Relaxed surfaces of Si2SeO3 (Cm)

Miller indices refer to the conventional cell with roughly a = 8.2 Å, b = 5.3 Å, c = 5.5 Å, beta = 120.5°. A slab's termination, or an adsorbate's site, needn't be the most stable one. Unless it was free, the lattice is the bulk crystal's, which may come from another functional.

A (010) slab (15 O, 5 Se and 10 Si atoms), relaxed in r2SCAN+rVV10 with the first 8 atoms held:
30
Lattice="5.6852 0 0 -1.3501 7.2586 0 0 0 26.9605" pbc="T T F"
O 0.298 0.875 12.177
O 2.466 4.505 12.17
Se -0.247 5.273 13.48
Si 2.002 5.333 13.48
O 2.785 6.747 13.48
Si -1.345 7.241 13.48
O 0.298 0.875 14.783
O 2.466 4.505 14.791
O 0.48 1.394 7.054
Se -0.062 5.393 7.786
Si 0.152 0.289 8.04
O 2.974 6.78 7.996
Si 1.916 5.744 8.51
O 2.488 4.734 9.609
O 0.359 0.566 9.653
Se 3.388 1.744 10.559
O 0.727 3.052 10.737
Si -0.048 1.624 10.787
Si 2.236 3.656 10.818
Si 2.236 3.656 16.143
Si -0.048 1.624 16.173
O 0.727 3.052 16.223
Se 3.388 1.744 16.401
O 0.359 0.566 17.307
O 2.488 4.734 17.352
Si 1.916 5.744 18.45
Si 0.152 0.289 18.921
O 2.974 6.78 18.964
Se -0.062 5.393 19.174
O 0.48 1.394 19.906

A (110) slab (24 O, 8 Se and 16 Si atoms), relaxed in r2SCAN+rVV10 with the first 26 atoms held:
48
Lattice="5.6852 0 0 -1.3501 8.9448 0 0 0 30.8667" pbc="T T F"
O 0.298 3.003 11.192
O 2.466 7.476 11.192
Si -0.165 2.909 12.739
Se 3.271 2.861 12.704
Se -0.247 7.334 12.704
Si 2.002 7.382 12.739
O 0.298 1.472 13.318
O 2.466 5.944 13.318
O 0.617 4.057 13.565
O 2.785 8.53 13.565
Si 2.173 4.458 13.854
Si -1.345 8.93 13.854
O 2.466 4.421 15.433
O -1.052 8.894 15.433
Se -0.247 4.279 16.946
Se 1.921 8.752 16.946
Si 2.002 4.327 16.981
Si 4.17 8.8 16.981
O 2.466 2.89 17.56
O -1.052 7.362 17.56
O 0.617 1.003 17.807
O 2.785 5.475 17.807
Si 2.173 1.403 18.095
Si 4.34 5.876 18.095
O 2.466 1.367 19.675
O 4.633 5.839 19.675
Se 3.304 7.303 8.151
O -0.489 4.718 8.309
Se 1.784 3.487 8.592
Si -0.828 6.019 9.224
O 4.544 2.344 9.338
Si 3.019 1.984 9.483
O 0.439 7.011 9.462
O 2.742 0.444 9.732
Si 1.809 7.788 9.743
Si -0.259 3.7 9.754
O 4.7 5.05 10.55
O 2.396 8.345 20.853
Si 3.002 0.81 21.088
Si -0.377 5.486 21.101
O 0.027 3.853 21.153
O 1.079 6.153 21.194
O 4.043 1.939 21.647
Si -0.103 2.351 21.635
Si 2.062 7.178 22.013
Se 1.222 0.707 22.511
Se 3.916 6.014 22.783
O 1.434 7.939 23.227
